Relaxed surfaces of MnIrB2 (Amm2)

Miller indices refer to the conventional cell with roughly a = 3.1 Å, b = 3.2 Å, c = 7.7 Å. A slab's termination, or an adsorbate's site, needn't be the most stable one. Unless it was free, the lattice is the bulk crystal's, which may come from another functional.

A (111) slab (12 B, 6 Ir and 6 Mn atoms, net moment 20.6 μB), relaxed in r2SCAN with the first 8 atoms held:
24
Lattice="4.2168 0 0 1.3029 4.2589 0 0 0 25.7531" pbc="T T F"
B 4.072 3.948 11.418
Mn 3.986 1.645 11.586
Ir 1.893 3.324 12.026
B 1.847 1.01 12.207
B 2.769 1.766 13.546
Mn 3.986 3.723 13.715
Ir 0.59 1.143 14.155
B 1.847 3.087 14.335
Mn 1.035 1.682 7.292
B 5.415 3.933 7.293
B 3.186 1.069 7.825
Ir 3.229 3.398 7.815
B 4.053 1.826 9.291
Mn 5.268 3.819 9.502
Ir 1.889 1.254 9.913
B 3.135 3.197 10.044
B 2.784 3.819 15.687
Mn 2.699 1.497 15.819
Ir 4.814 3.106 16.299
B 0.631 0.887 16.467
Mn 2.843 3.698 18.102
Ir 3.732 1.123 18.206
B 1.643 1.771 18.23
B 4.924 3.179 18.553

A (110) slab (20 B, 10 Ir and 10 Mn atoms, net moment 34.5 μB), relaxed in r2SCAN:
40
Lattice="4.4538 0 0 0 7.7549 0 0 0 24.2824" pbc="T T F"
Mn 4.266 6.587 7.146
B 4.289 4.367 7.205
B 2.066 7.131 7.304
Ir 2.027 4.931 7.434
B 0.894 3.023 7.52
Mn 3.198 2.663 8.097
B 3.164 0.432 8.172
Ir 0.96 1.03 8.166
B 2.017 4.394 9.424
Ir 4.275 5.023 9.41
B 4.196 7.253 9.38
Mn 1.994 6.647 9.487
B 0.783 0.496 10.433
Mn 0.786 2.743 10.417
B 2.985 3.335 10.434
Ir 3.016 1.146 10.498
B 3.951 4.374 11.576
Ir 1.713 5.039 11.607
Mn 3.973 6.647 11.632
B 1.745 7.258 11.611
B 2.762 0.496 12.706
Ir 0.546 1.161 12.676
Mn 2.74 2.77 12.65
B 0.513 3.38 12.672
B 1.475 4.374 13.85
Ir 3.696 5.024 13.784
B 3.727 7.212 13.848
Mn 1.473 6.62 13.865
Mn 0.265 2.769 14.796
B 0.242 0.517 14.858
Ir 2.438 1.145 14.873
B 2.517 3.376 14.902
B 3.549 4.309 16.111
Ir 1.298 4.908 16.116
Mn 3.515 6.541 16.186
Ir 0.231 1.054 16.848
B 1.365 6.901 16.762
B 0.192 3.253 16.979
B 2.423 0.49 17.078
Mn 2.446 2.71 17.136
